Relaxed point defects in Cu2CdGeTe2Se2 (C2)

Each is one defect in a periodic cell, named by the atoms that it adds and removes. Nearby atoms may have rearranged, and its site needn't be the most stable one. Unless it was free, the lattice is the bulk crystal's, which may come from another functional.

Ga in place of one Ge atom (Cd12Cu24GaGe11Se24Te24, charge -1), relaxed in r2SCAN+rVV10:
96
Lattice="-1.0763 8.93 -10.6241 12.835 -5.9534 0.0133 -7.4938 -5.9534 -10.6307" pbc="T T T"
Cu 0.315 -0.019 -19.773
Cu -6.108 2.967 -19.782
Se 4.921 -1.547 -19.121
Se -1.502 1.426 -19.137
Ga 2.934 -2.822 -18.588
Ge -3.495 0.156 -18.583
Se 0.942 -1.556 -18.058
Se -5.496 1.418 -18.06
Cu -0.866 -2.991 -17.408
Cu -7.311 -0.013 -17.391
Te 3.728 -4.325 -16.616
Te -2.683 -1.367 -16.624
Cd 1.576 -0.102 -15.976
Cd -4.852 2.908 -15.951
Te -0.553 -4.335 -15.254
Te 5.846 -1.36 -15.251
Te -0.542 1.612 -15.253
Te -6.968 -1.366 -15.246
Cu 4.061 -3.008 -14.458
Cu -2.354 -0.02 -14.475
Cu 4.064 2.952 -14.462
Cu -2.357 5.93 -14.467
Se 2.246 -7.505 -13.826
Se -4.162 -4.535 -13.824
Se 2.255 -1.548 -13.824
Se -4.166 1.428 -13.835
Se 8.664 1.425 -13.822
Se 2.251 4.4 -13.82
Ge 6.686 -5.812 -13.267
Ge 0.269 -2.827 -13.285
Ge 6.681 0.135 -13.281
Ge 0.258 3.122 -13.28
Se 4.694 -4.546 -12.728
Se -1.726 -1.555 -12.74
Se 4.696 1.42 -12.727
Se -1.722 4.4 -12.732
Cu 2.875 -5.981 -12.089
Cu -3.547 -2.991 -12.095
Cu 2.875 -0.019 -12.089
Cu -3.542 2.959 -12.097
Te 1.08 -4.339 -11.31
Te -5.354 -1.367 -11.304
Te 7.479 -1.372 -11.303
Te 1.071 1.615 -11.306
Cd 5.348 -9.029 -10.583
Cd -1.074 -6.019 -10.627
Cd 5.334 -3.057 -10.624
Cd -1.083 -0.067 -10.63
Cd 5.353 2.909 -10.613
Cd -1.112 5.91 -10.613
Te 3.196 -7.321 -9.939
Te -3.215 -4.335 -9.944
Te 3.196 -1.358 -9.933
Te -3.218 1.622 -9.939
Te 9.625 1.631 -9.927
Te 3.206 4.594 -9.932
Cu 1.396 -3 -9.154
Cu 7.832 -0.015 -9.162
Cu 1.394 2.962 -9.153
Cu 7.815 -5.973 -9.146
Se 5.999 -4.531 -8.501
Se -0.41 -1.546 -8.513
Se 6.016 1.418 -8.502
Se -0.413 4.41 -8.507
Ge 4.012 -5.819 -7.964
Ge -2.403 -2.827 -7.975
Ge 10.433 -2.817 -7.955
Ge 4.019 0.155 -7.966
Se 8.444 -7.509 -7.418
Se 2.022 -4.537 -7.422
Se 8.438 -1.551 -7.419
Se 2.021 1.421 -7.424
Cu 6.621 -8.945 -6.777
Cu 0.199 -5.972 -6.779
Cu 6.625 -2.991 -6.775
Cu 0.202 -0.013 -6.776
Te 4.813 -7.324 -5.985
Te -1.611 -4.343 -5.997
Te 4.819 -1.361 -5.989
Te -1.6 1.621 -5.992
Cd 9.085 -6.021 -5.308
Cd 2.666 -3.044 -5.313
Cd 9.114 -0.044 -5.313
Cd 2.66 2.908 -5.301
Te 6.94 -4.337 -4.622
Te 0.526 -1.359 -4.624
Cu 11.556 -2.997 -3.822
Cu 5.147 -0.022 -3.834
Ge 7.762 -2.836 -2.645
Ge 1.337 0.148 -2.645
Se 12.182 -4.534 -2.096
Se 5.769 -1.562 -2.106
Cu 10.369 -5.981 -1.458
Cu 3.947 -2.994 -1.461
Te 8.578 -4.34 -0.672
Te 2.146 -1.365 -0.674

One Cd vacancy (Cd7Cu16Ge8Se16Te16), relaxed in r2SCAN+rVV10:
63
Lattice="0 -11.9067 0 -10.1644 5.9534 -5.322 5.3412 -5.9534 -10.6174" pbc="T T T"
Cu -2.397 -6.04 -14.556
Cu -2.455 -11.847 -14.441
Se -4.251 -10.364 -13.975
Se -4.178 -4.555 -13.824
Ge -6.08 0.202 -13.311
Se -1.731 -7.53 -12.751
Se -1.753 -1.542 -12.763
Cu -3.578 -8.989 -12.156
Cu -3.557 -2.996 -12.105
Te 1.104 -10.322 -11.287
Te -5.354 -7.31 -11.323
Te 1.07 -4.343 -11.31
Te -5.363 -1.357 -11.32
Cd -1.063 -11.995 -10.639
Cd -1.077 -6.035 -10.645
Cd -7.491 2.892 -10.63
Te 3.47 -13.415 -9.973
Te -3.212 -10.294 -9.97
Te 3.22 -7.283 -9.941
Te -3.223 -4.342 -9.942
Cu 1.499 -14.833 -9.196
Cu 1.416 -8.923 -9.157
Cu -5.06 -5.961 -9.162
Cu -5.016 -0.014 -9.16
Se -0.42 -7.503 -8.51
Se -6.869 -4.523 -8.493
Se -0.378 -1.557 -8.524
Se -6.841 1.418 -8.505
Ge 3.977 -11.807 -8.026
Ge -2.412 -8.794 -7.97
Ge -2.412 -2.816 -7.97
Ge -8.8 0.1 -7.914
Se 2.017 -10.489 -7.435
Se -4.403 -7.503 -7.429
Se 2.046 -4.523 -7.446
Se -4.445 -1.557 -7.415
Cu 0.193 -11.92 -6.779
Cu -6.239 -8.923 -6.783
Cu 0.237 -5.961 -6.777
Cu -6.323 -2.926 -6.744
Te -1.611 -10.294 -5.97
Te -8.043 -7.283 -5.998
Te -1.601 -4.342 -5.998
Te -8.294 -1.508 -5.966
Cd 2.667 -9.014 -5.309
Cd -3.746 -6.035 -5.295
Cd -3.761 -0.089 -5.301
Te -5.927 1.585 -4.652
Te 0.531 -7.31 -4.617
Te -5.893 -4.343 -4.629
Te 0.54 -1.357 -4.62
Cu -1.246 -8.989 -3.783
Cu -1.266 -2.996 -3.835
Se -3.092 -7.53 -3.188
Se -3.071 -1.542 -3.176
Ge -5.103 -8.797 -2.672
Ge 1.257 -11.705 -2.628
Ge -5.061 -2.844 -2.65
Se -0.645 -4.555 -2.116
Se -0.572 -10.364 -1.964
Cu -2.368 0.06 -1.499
Cu -2.426 -6.04 -1.383
Cd 0 -3.06 0

One Te vacancy (Cd8Cu16Ge8Se16Te15), relaxed in r2SCAN+rVV10:
63
Lattice="0 -11.9067 0 -10.1644 5.9534 -5.322 5.3412 -5.9534 -10.6174" pbc="T T T"
Cd -4.84 -3.153 -15.84
Cu -2.333 -11.917 -14.462
Cu -2.415 -5.97 -14.468
Se -4.188 -10.479 -13.908
Se -4.25 -4.631 -13.761
Ge 0.26 -14.731 -13.271
Ge -6.13 0.128 -13.287
Se -1.709 -7.496 -12.755
Ge -6.067 -6.116 -12.843
Se -1.739 -1.561 -12.728
Cu -3.167 -9.249 -12.21
Cu -3.563 -3.026 -12.149
Te 1.068 -10.312 -11.301
Te 1.057 -4.345 -11.31
Te -5.341 -1.381 -11.316
Cd 5.227 -14.904 -10.666
Cd -1.132 -11.94 -10.625
Cd -1.053 -6.05 -10.611
Te -3.226 -4.365 -9.981
Te -3.296 -10.236 -9.935
Te 3.216 -7.307 -9.948
Te 3.245 -13.167 -9.848
Cu 1.42 -14.819 -9.228
Cu 1.44 -8.967 -9.168
Cu -5.021 -0.071 -9.16
Cu -4.908 -5.7 -8.683
Se -6.897 -4.495 -8.559
Se -0.37 -7.505 -8.498
Se -0.438 -1.554 -8.538
Se -6.818 1.376 -8.46
Ge -2.386 -8.745 -7.975
Ge -2.412 -2.848 -7.986
Ge -8.829 -5.819 -7.94
Ge -8.841 0.107 -7.941
Se 2.094 -10.537 -7.488
Se 2.06 -4.48 -7.491
Se -4.422 -7.545 -7.376
Se -4.392 -1.572 -7.416
Cu 0.225 -11.876 -6.856
Cu 0.259 -5.928 -6.787
Cu -6.216 -3.006 -6.81
Cu -6.257 2.935 -6.727
Te -1.615 -10.295 -6.028
Te -8.056 -7.343 -5.971
Te -1.595 -4.343 -6.007
Te -8.027 -1.398 -5.984
Cd 2.62 -9.027 -5.434
Cd -3.713 -6.047 -5.274
Cd -3.745 -0.069 -5.303
Cd 2.407 -3.304 -5.195
Te 0.575 -13.207 -4.677
Te -5.869 -4.35 -4.652
Te 0.54 -7.303 -4.638
Te -5.898 1.586 -4.598
Cu -1.28 -8.945 -3.885
Cu -1.211 -2.965 -3.877
Se -3.072 -7.511 -3.162
Se -3.069 -1.569 -3.205
Ge -5.059 -2.855 -2.667
Se -0.661 -10.492 -2.151
Se -0.63 -4.51 -2.126
Cu -2.472 -0.014 -1.478
Cu -2.428 -5.952 -1.435

One interstitial H atom (Cd6Cu12Ge6HSe12Te12, charge +1), loosely relaxed in r2SCAN+rVV10:
49
Lattice="-3.7469 8.93 -5.3154 3.7469 8.93 5.3154 5.3412 0 -10.6174" pbc="T T T"
Se 2.014 10.574 -13.741
Cu 2.823 5.915 -12.074
Cu 2.917 11.924 -11.961
Te 1.07 7.575 -11.266
Cd 5.343 8.867 -10.555
Cd 5.297 14.788 -10.552
Te 3.166 4.618 -9.9
Te 3.19 10.529 -9.871
Cu 1.386 8.889 -9.107
Se 5.992 7.356 -8.47
Se -0.411 10.346 -8.476
Se 5.995 13.307 -8.477
Ge 3.992 6.116 -7.926
Ge 4.001 12.065 -7.926
Se 1.996 7.365 -7.375
Se 2.035 13.358 -7.398
Cu 6.572 8.9 -6.755
Cu 0.216 11.923 -6.812
Cu 0.185 5.923 -6.728
Te 4.788 4.586 -5.961
Te -1.654 7.536 -5.993
Te 4.803 10.553 -5.963
Cd 2.648 2.9 -5.258
Cd 2.667 8.862 -5.282
Cd 2.671 14.799 -5.253
Te 0.514 4.589 -4.585
Te 6.908 7.573 -4.609
Te 0.563 10.637 -4.628
Cu -0.739 8.647 -3.938
Cu 5.127 5.923 -3.826
Cu 5.125 11.887 -3.823
H -2.359 9.44 -3.544
Se 3.319 7.371 -3.178
Se 3.328 13.324 -3.143
Ge 1.338 0.168 -2.636
Ge 1.36 6.083 -2.625
Ge 7.607 9.023 -2.575
Ge 1.342 12.071 -2.586
Se 5.695 10.364 -2.065
Se -0.655 13.34 -2.078
Se -0.641 7.324 -2.025
Cu 3.906 8.886 -1.434
Te 2.178 4.606 -0.647
Te 2.135 10.54 -0.639
Cd -0.048 3.019 -0.153
Te 4.277 7.57 0.722
Cu 2.471 5.936 1.506
Cu 2.468 11.874 1.5
Se 3.062 10.316 3.212

One interstitial H atom (Cd6Cu12Ge6HSe12Te12, charge -1), loosely relaxed in r2SCAN+rVV10:
49
Lattice="-3.7469 8.93 -5.3154 3.7469 8.93 5.3154 5.3412 0 -10.6174" pbc="T T T"
Se 2.476 10.408 -13.778
Cu 2.741 6.002 -12.03
Cu 2.94 11.906 -11.998
Te 1.018 7.778 -11.474
Cd 5.304 8.881 -10.622
Cd 5.382 2.925 -10.533
Te 3.181 4.622 -9.92
Te 3.168 10.545 -9.865
Cu 1.35 8.848 -9.194
Ge 3.929 0.585 -8.455
Se 5.973 7.389 -8.513
Se -0.412 10.348 -8.48
Se 6.015 13.338 -8.451
Ge 3.992 6.112 -7.954
Ge 4.013 12.074 -7.928
Se 2.005 7.379 -7.405
Se 2.024 13.325 -7.344
Cu 0.183 5.954 -6.718
Cu 6.599 8.851 -6.718
Cu 0.196 11.876 -6.741
Te 4.814 4.58 -5.984
Te 4.838 10.574 -5.951
Te -1.586 7.62 -5.947
Cd 2.677 2.878 -5.299
Cd 2.737 8.84 -5.306
Cd 2.809 14.955 -5.344
Te 0.542 4.588 -4.588
Te 6.941 7.462 -4.614
Te 0.613 10.546 -4.602
H 7.357 10.472 -4.373
Cu 5.127 5.862 -3.798
Cu -1.145 8.889 -3.773
Cu 5.084 11.937 -3.777
Se 3.351 7.371 -3.166
Se 3.303 13.418 -3.19
Ge 1.327 0.177 -2.621
Ge 1.359 6.108 -2.626
Ge 1.365 12.098 -2.641
Se -0.653 7.324 -2.066
Se 5.647 10.379 -2.053
Se -0.622 13.357 -2.078
Cu 3.891 8.891 -1.387
Te 2.169 4.615 -0.653
Te 2.117 10.581 -0.64
Cd 0.062 14.813 0.041
Te 4.283 7.56 0.744
Cu 2.456 5.947 1.509
Cu 2.48 11.879 1.541
Se 3.081 10.342 3.275

One interstitial H atom (Cd6Cu12Ge6HSe12Te12, atomic moments summing to 0.7 μB), loosely relaxed in r2SCAN+rVV10:
49
Lattice="-3.7469 8.93 -5.3154 3.7469 8.93 5.3154 5.3412 0 -10.6174" pbc="T T T"
Se 2.211 10.742 -13.788
Cu 2.817 5.921 -12.042
Cu 3.012 12.002 -11.942
Te 1.036 7.547 -11.234
Cd 5.268 8.847 -10.562
Cd 5.294 14.825 -10.509
Te 3.181 4.587 -9.898
Te 3.157 10.55 -9.871
Cu 1.392 8.87 -9.091
Se 5.963 7.341 -8.494
Se -0.414 10.34 -8.475
Se 5.996 13.31 -8.459
Ge 3.903 0.163 -7.942
Ge 3.986 6.078 -7.916
Ge 3.999 12.063 -7.92
Se 2.03 13.356 -7.393
Se 2.01 7.355 -7.348
Cu 6.553 8.868 -6.759
Cu 0.21 11.924 -6.814
Cu 0.186 5.919 -6.701
Te 4.755 4.521 -5.965
Te -1.644 7.548 -5.98
Te 4.833 10.563 -5.957
Cd 2.607 2.826 -5.306
Cd 2.72 8.853 -5.273
Cd 2.673 14.798 -5.246
Te 0.515 4.566 -4.578
Te 6.859 7.507 -4.642
Te 0.633 10.642 -4.635
Cu -0.702 8.673 -3.95
Cu 5.081 5.878 -3.847
Cu 5.122 11.893 -3.803
H -2.271 9.535 -3.591
Se 3.318 7.352 -3.167
Se 3.328 13.336 -3.131
Ge 1.333 0.162 -2.631
Ge 1.345 6.081 -2.629
Ge 1.35 12.082 -2.576
Se -0.666 7.321 -2.051
Se 5.59 10.339 -2.068
Se -0.59 13.415 -2.07
Cu 3.837 8.866 -1.411
Te 2.168 4.606 -0.66
Te 2.064 10.522 -0.625
Cd -0.037 2.991 -0.16
Te 4.271 7.567 0.728
Cu 2.46 5.941 1.483
Cu 2.455 11.866 1.5
Se 3.044 10.294 3.207

One interstitial O atom (Cd6Cu12Ge6OSe12Te12, charge -2), loosely relaxed in r2SCAN+rVV10:
49
Lattice="-3.7469 8.93 -5.3154 3.7469 8.93 5.3154 5.3412 0 -10.6174" pbc="T T T"
Se 2.53 10.245 -13.727
Cu 2.725 6.121 -12.212
Cu 2.867 11.897 -12.073
Te 0.945 7.737 -11.449
Cd 5.226 8.845 -10.602
Cd 5.338 14.821 -10.571
Cd 5.279 2.821 -10.419
Te 3.217 4.897 -10.02
Te 3.115 10.568 -9.921
O 3.524 1.88 -9.465
Cu 1.329 8.873 -9.197
Se 5.993 7.41 -8.499
Se 5.981 13.313 -8.474
Se -0.427 10.353 -8.447
Ge 3.911 0.553 -8.278
Ge 3.971 6.203 -7.95
Ge 3.959 12.041 -7.943
Se 2.018 7.484 -7.35
Se 2.002 13.359 -7.382
Cu 0.258 5.901 -6.875
Cu 6.609 8.916 -6.759
Cu 0.181 11.929 -6.734
Te 4.757 4.583 -6.02
Te -1.563 7.52 -6.034
Te 4.861 10.619 -5.986
Cd 2.637 2.891 -5.251
Cd 2.78 8.926 -5.238
Cd 2.846 14.796 -5.227
Te 0.511 4.616 -4.638
Te 6.94 7.548 -4.625
Te 0.634 10.602 -4.613
Cu 5.148 5.914 -3.854
Cu -1.065 8.857 -3.93
Cu 5.641 11.875 -3.731
Se 3.318 7.338 -3.152
Se 3.586 13.174 -3.227
Ge 1.314 0.152 -2.638
Ge 1.329 6.059 -2.622
Ge 1.398 12.155 -2.624
Se -0.628 7.37 -2.136
Se -0.688 13.354 -2.056
Se 5.571 10.265 -1.86
Cu 3.778 8.808 -1.316
Te 2.063 4.545 -0.628
Te 2.032 10.532 -0.631
Te 4.31 7.467 0.765
Cu 2.44 5.915 1.505
Cu 2.488 11.88 1.477
Se 3.105 10.353 3.219

One interstitial O atom (Cd6Cu12Ge6OSe12Te12), loosely relaxed in r2SCAN+rVV10:
49
Lattice="-3.7469 8.93 -5.3154 3.7469 8.93 5.3154 5.3412 0 -10.6174" pbc="T T T"
Se 2.22 10.348 -13.826
Cu 2.678 5.825 -12.297
Cu 2.859 11.877 -12.097
Te 1.084 7.551 -11.294
Cd 5.239 14.92 -10.747
Cd 5.295 2.898 -10.621
Cd 5.276 8.74 -10.586
Te 2.954 4.359 -10.237
Te 3.167 10.523 -9.969
O 4.086 5.852 -9.513
Cu 1.378 8.913 -9.145
Se 5.901 13.298 -8.755
Se -0.409 10.394 -8.519
Se 6.158 7.619 -8.337
Ge 3.954 12.075 -8.035
Ge 3.987 0.166 -7.916
Ge 4.153 6.419 -7.82
Se 2.008 7.439 -7.372
Se 1.962 13.32 -7.442
Cu 0.177 5.999 -6.736
Cu 0.095 11.941 -6.744
Cu 6.736 9.135 -6.625
Te 4.794 4.611 -6.054
Te -1.637 7.631 -6.009
Te 4.803 10.654 -5.987
Cd 2.642 2.952 -5.301
Cd 2.653 8.934 -5.254
Cd 2.682 14.778 -5.337
Te 0.499 4.613 -4.637
Te 6.881 7.639 -4.581
Te 0.478 10.572 -4.618
Cu 5.108 5.91 -3.873
Cu -1.292 8.894 -3.805
Cu 4.994 11.855 -3.702
Se 3.291 7.358 -3.211
Se 3.259 13.371 -3.14
Ge 1.36 0.184 -2.703
Ge 1.275 6.116 -2.652
Ge 1.281 12.071 -2.637
Se -0.719 13.341 -2.164
Se -0.764 7.302 -2.103
Se 5.719 10.327 -2.042
Cu 3.891 8.877 -1.465
Te 2.059 10.487 -0.716
Te 2.056 4.663 -0.63
Te 4.303 7.566 0.675
Cu 2.445 11.878 1.365
Cu 2.445 6.036 1.497
Se 3.176 10.445 3.133

One interstitial O atom (Cd6Cu12Ge6OSe12Te12, charge -1, atomic moments summing to 0.8 μB), loosely relaxed in r2SCAN+rVV10:
49
Lattice="-3.7469 8.93 -5.3154 3.7469 8.93 5.3154 5.3412 0 -10.6174" pbc="T T T"
Se 2.192 10.463 -13.852
Cu 2.922 5.859 -12.126
Cu 2.865 11.788 -11.973
Te 1.151 7.575 -11.446
Cd 5.304 8.833 -10.553
Cd 5.196 14.711 -10.578
Te 3.209 4.6 -9.908
Te 3.095 10.422 -9.829
Cu 1.057 8.79 -9.171
Se 6.039 7.363 -8.459
O -0.467 7.577 -8.539
Se -0.447 10.582 -8.511
Se 6.026 13.254 -8.526
Ge -1.95 8.698 -8.162
Ge 4.016 0.176 -8.016
Ge 4.087 6.073 -7.92
Ge 3.992 12.043 -7.941
Se 2.169 7.369 -7.383
Se 2.109 13.416 -7.307
Cu -0.033 6.271 -6.992
Cu 6.743 9.007 -6.83
Cu 0.258 12.019 -6.729
Te 4.868 10.556 -5.987
Te 4.832 4.546 -5.943
Te -1.846 7.63 -5.774
Cd 2.56 2.983 -5.35
Cd 2.749 8.869 -5.291
Cd 2.724 14.998 -5.093
Te 0.465 4.753 -4.782
Te 6.886 7.623 -4.664
Te 0.546 10.529 -4.664
Cu 5.203 5.895 -3.804
Cu 5.158 11.872 -3.827
Cu -1.3 9.025 -3.726
Se 3.344 7.33 -3.22
Se 3.314 13.249 -3.141
Ge 1.326 6.105 -2.696
Ge 1.32 12.001 -2.654
Se -0.642 7.383 -2.097
Se 5.749 10.322 -2.097
Se -0.695 13.246 -2.113
Cu 3.871 8.92 -1.531
Te 2.056 4.574 -0.703
Te 2.094 10.524 -0.661
Cd -0.115 2.817 -0.19
Te 4.122 7.54 0.593
Cu 2.605 11.883 1.448
Cu 2.422 5.849 1.479
Se 3.271 10.259 3.05

One interstitial Ag atom (AgCd6Cu12Ge6Se12Te12, charge +1), relaxed in r2SCAN+rVV10:
49
Lattice="-3.7469 8.93 -5.3154 3.7469 8.93 5.3154 5.3412 0 -10.6174" pbc="T T T"
Se 2.239 10.36 -13.849
Cu 2.862 5.946 -12.102
Cu 2.696 11.814 -12.045
Te 1.091 7.596 -11.313
Cd 5.336 14.835 -10.564
Te 3.237 4.639 -9.955
Te 3.227 10.542 -9.917
Cu 1.42 8.916 -9.156
Se 6.04 7.353 -8.494
Se -0.375 10.398 -8.537
Se 6.026 13.33 -8.503
Ge 4.018 0.154 -7.971
Ge 4.015 6.129 -7.966
Ge 4.022 12.08 -7.968
Se 1.992 7.357 -7.443
Se 2.027 13.339 -7.43
Cu 0.111 5.918 -6.843
Cu 6.635 8.919 -6.797
Cu 0.211 11.907 -6.792
Te 4.8 4.637 -5.983
Te 4.818 10.532 -6.027
Te -1.56 7.713 -5.935
Cd 2.665 8.854 -5.357
Cd 2.706 14.843 -5.369
Cd 2.662 2.958 -5.308
Te 0.539 10.555 -4.657
Te 0.515 4.641 -4.643
Te 6.956 7.601 -4.636
Cu 5.349 11.808 -3.902
Cu 5.2 5.943 -3.84
Cu -1.204 8.987 -3.691
Se 3.339 7.358 -3.26
Se 3.43 13.208 -3.27
Ge 1.347 0.282 -2.662
Ge 1.347 6.128 -2.659
Ge 1.349 11.99 -2.66
Ag 1.35 14.913 -2.682
Se -0.638 7.373 -2.07
Se 5.796 10.36 -2.091
Se -0.727 13.214 -2.047
Cu 3.893 8.985 -1.656
Te 2.187 4.634 -0.682
Te 2.155 10.547 -0.67
Cd 0.034 2.964 -0.006
Cd 0.028 8.853 0.04
Te 4.243 7.722 0.604
Cu 2.577 5.912 1.518
Cu 2.506 11.903 1.459
Se 3.08 10.408 3.219

One interstitial Ag atom (AgCd6Cu12Ge6Se12Te12, charge -1), loosely relaxed in r2SCAN+rVV10:
49
Lattice="-3.7469 8.93 -5.3154 3.7469 8.93 5.3154 5.3412 0 -10.6174" pbc="T T T"
Se 2.419 10.342 -13.96
Cu 2.902 5.885 -12.127
Cu 2.862 11.835 -12.123
Ge 0.678 10.09 -11.973
Te 1.045 7.49 -11.429
Cd 5.317 8.825 -10.608
Te 3.208 4.584 -9.973
Te 3.238 10.546 -9.912
Cu 1.396 8.837 -9.271
Se -0.424 10.347 -8.606
Se 5.994 13.348 -8.571
Se 6.001 7.351 -8.533
Ge 4.004 6.117 -8.002
Ge 4.015 12.11 -7.973
Se 1.983 13.318 -7.451
Se 2.019 7.377 -7.45
Cu 0.202 5.914 -6.887
Cu 0.198 11.833 -6.836
Cu 6.684 8.802 -6.705
Te 4.746 4.563 -6.06
Te -1.595 7.554 -6.108
Te 4.869 10.53 -6.06
Cd 2.743 8.847 -5.354
Cd 2.642 14.855 -5.358
Cd 2.477 3.043 -5.302
Te 0.586 10.509 -4.695
Te 0.376 4.687 -4.632
Te 6.969 7.446 -4.584
Cu 5.127 5.869 -3.913
Cu -1.179 8.815 -3.948
Ag 7.264 10.07 -3.894
Cu 5.155 11.856 -3.863
Se 3.335 7.325 -3.265
Se 3.301 13.316 -3.283
Ge 1.331 0.172 -2.72
Ge 1.31 6.143 -2.69
Ge 1.325 12.038 -2.713
Se -0.653 13.297 -2.156
Se -0.674 7.383 -2.119
Se 5.472 10.401 -1.987
Cu 3.766 8.823 -1.492
Te 2.178 4.612 -0.765
Te 2.052 10.545 -0.703
Cd 0.07 2.956 -0.067
Cd -0.034 14.847 -0.093
Te 4.223 7.554 0.669
Cu 2.442 5.88 1.435
Cu 2.422 11.848 1.454
Se 3.079 10.337 3.173

One interstitial Ag atom (AgCd6Cu12Ge6Se12Te12, atomic moments summing to 0.7 μB), relaxed in r2SCAN+rVV10:
49
Lattice="-3.7469 8.93 -5.3154 3.7469 8.93 5.3154 5.3412 0 -10.6174" pbc="T T T"
Se 2.233 10.339 -13.838
Cu 2.871 5.941 -12.111
Cu 2.577 11.809 -12.032
Te 1.101 7.587 -11.31
Cd 5.285 14.793 -10.609
Te 3.352 4.64 -9.986
Te 3.208 10.55 -9.922
Cu 1.403 8.929 -9.158
Se 6.025 7.391 -8.501
Se -0.397 10.406 -8.549
Se 6.017 13.334 -8.514
Ge 4.017 0.127 -7.97
Ge 4.019 6.142 -7.971
Ge 4.019 12.082 -7.971
Se 2.015 7.396 -7.443
Se 2.021 13.336 -7.432
Cu 0.151 5.935 -6.874
Cu 6.637 8.934 -6.795
Cu 0.21 11.885 -6.778
Te 4.689 4.632 -5.962
Te 4.834 10.552 -6.019
Te -1.577 7.67 -5.945
Cd 2.568 2.941 -5.309
Cd 2.665 8.885 -5.342
Cd 2.758 14.79 -5.335
Te 0.467 4.663 -4.647
Te 6.946 7.596 -4.641
Te 0.543 10.546 -4.638
Cu 5.472 11.812 -3.911
Cu 5.184 5.94 -3.845
Cu -1.213 8.972 -3.71
Se 3.339 7.37 -3.251
Se 3.642 13.255 -3.315
Ge 1.351 0.255 -2.658
Ge 1.35 6.126 -2.662
Ge 1.349 12.13 -2.66
Ag 1.353 14.805 -2.664
Se -0.633 7.378 -2.073
Se 5.794 10.333 -2.104
Se -0.942 13.259 -2.01
Cu 3.901 8.961 -1.601
Te 2.232 4.658 -0.681
Te 2.154 10.548 -0.682
Cd 0.126 2.943 -0.016
Cd 0.034 8.886 0.021
Te 4.28 7.668 0.629
Cu 2.552 5.932 1.545
Cu 2.493 11.888 1.455
Se 3.099 10.408 3.224

One interstitial Cl atom (Cd6ClCu12Ge6Se12Te12, charge -1), relaxed in r2SCAN+rVV10:
49
Lattice="-3.7469 8.93 -5.3154 3.7469 8.93 5.3154 5.3412 0 -10.6174" pbc="T T T"
Se 2.252 10.477 -13.883
Cu 2.933 5.879 -12.154
Cu 2.934 11.821 -12.04
Te 1.147 7.576 -11.546
Cd 5.252 2.986 -10.675
Cd 5.369 8.792 -10.567
Cd 5.275 14.787 -10.591
Te 3.155 4.674 -9.893
Te 3.219 10.465 -9.918
Cu 1.377 8.849 -9.215
Cl -0.416 7.325 -8.744
Se 6.065 7.309 -8.491
Se -0.427 10.469 -8.477
Se 6.052 13.275 -8.548
Ge 4.076 0.186 -8.082
Ge 4.05 12.032 -7.991
Ge 4.087 6.096 -7.896
Se 2.03 13.284 -7.463
Se 2.225 7.398 -7.284
Cu 0.116 5.967 -6.806
Cu 6.645 8.923 -6.836
Cu 0.18 11.936 -6.725
Te 4.864 4.526 -5.983
Te 4.889 10.578 -6.003
Te -1.733 7.612 -5.817
Cd 2.566 14.787 -5.395
Cd 2.654 2.925 -5.292
Cd 2.781 8.915 -5.223
Te 0.538 4.644 -4.675
Te 6.896 7.597 -4.686
Te 0.539 10.502 -4.638
Cu 5.177 5.887 -3.877
Cu -1.305 8.967 -3.752
Cu 5.187 11.84 -3.818
Se 3.379 7.325 -3.193
Se 3.298 13.153 -3.2
Ge 1.358 0.116 -2.662
Ge 1.356 6.11 -2.666
Ge 1.338 11.96 -2.64
Se -0.622 7.37 -2.096
Se 5.83 10.334 -2.101
Se -0.629 13.272 -2.096
Cu 3.98 8.925 -1.548
Te 2.113 4.61 -0.672
Te 2.14 10.47 -0.685
Te 4.097 7.622 0.625
Cu 2.564 11.859 1.402
Cu 2.519 5.855 1.497
Se 3.105 10.38 3.19

One interstitial Cl atom (Cd6ClCu12Ge6Se12Te12, charge +1), relaxed in r2SCAN+rVV10:
49
Lattice="-3.7469 8.93 -5.3154 3.7469 8.93 5.3154 5.3412 0 -10.6174" pbc="T T T"
Se 2.255 10.355 -13.791
Cu 2.799 5.962 -12.086
Cu 2.848 11.904 -12.058
Te 1.045 7.643 -11.263
Cd 5.243 8.739 -10.6
Te 3.15 10.492 -9.973
Te 3.299 4.666 -9.93
Cu 1.324 8.944 -9.081
Se -0.447 10.424 -8.481
Se 5.982 13.357 -8.518
Se 5.911 7.414 -8.391
Ge 4.023 12.011 -8.088
Ge 4.017 0.132 -7.99
Ge 3.956 6.119 -7.859
Se 1.97 7.391 -7.397
Se 2.119 13.318 -7.408
Cu 0.252 11.947 -6.77
Cu 6.64 8.972 -6.714
Cu 0.212 5.992 -6.636
Te -1.641 7.617 -6.01
Te 4.779 10.563 -6.048
Te 4.807 4.597 -5.919
Cd 3.67 14.062 -5.392
Cd 2.654 2.893 -5.339
Cd 2.645 8.885 -5.305
Te 0.549 4.594 -4.562
Te 6.954 7.565 -4.626
Te 0.532 10.585 -4.625
Cu 5.22 11.941 -3.986
Cl 1.632 15.045 -4.036
Cu -1.273 8.937 -3.859
Cu 5.177 5.949 -3.776
Se 3.33 7.393 -3.218
Se 3.52 13.101 -2.824
Ge 1.268 0.31 -2.592
Ge 1.342 6.137 -2.633
Ge 1.351 12.009 -2.615
Se -0.682 7.36 -2.153
Se 5.813 10.395 -2.192
Se -0.67 13.295 -2.096
Cu 3.928 9.051 -1.613
Te 2.227 4.692 -0.651
Te 2.029 10.488 -0.556
Cd -0.002 14.816 -0.031
Cd 0.12 2.982 0.084
Te 3.901 7.967 0.662
Cu 2.283 5.931 1.542
Cu 2.461 11.928 1.513
Se 3.05 10.49 3.318
